Relaxed surfaces of In2HfO3 (Pnma)

Miller indices refer to the conventional cell with roughly a = 13.0 Å, b = 4.0 Å, c = 9.9 Å. A slab's termination, or an adsorbate's site, needn't be the most stable one. Unless it was free, the lattice is the bulk crystal's, which may come from another functional.

A (100) slab (4 Hf, 8 In and 12 O atoms), relaxed in r2SCAN+rVV10:
24
Lattice="3.8713 0 0 0 9.7044 0 0 0 26.326" pbc="T T F"
In 0.968 2.773 6.606
O 2.903 3.961 7.22
O 2.903 7.104 8.114
Hf 2.903 5.25 8.664
In 0.968 8.34 8.663
O 0.968 5.21 9.31
O 2.903 4.243 10.642
Hf 0.968 4.347 11.261
In 2.903 1.162 11.43
In 2.903 7.27 11.975
O 0.968 2.587 12.159
O 0.968 5.777 12.563
O 2.903 0.925 13.763
O 2.903 7.44 14.167
In 0.968 2.417 14.351
In 0.968 6.014 14.896
Hf 2.903 9.199 15.065
O 0.968 9.095 15.684
O 2.903 0.357 17.016
Hf 0.968 0.398 17.662
In 2.903 3.488 17.663
O 0.968 2.252 18.212
O 0.968 8.813 19.106
In 2.903 7.625 19.72
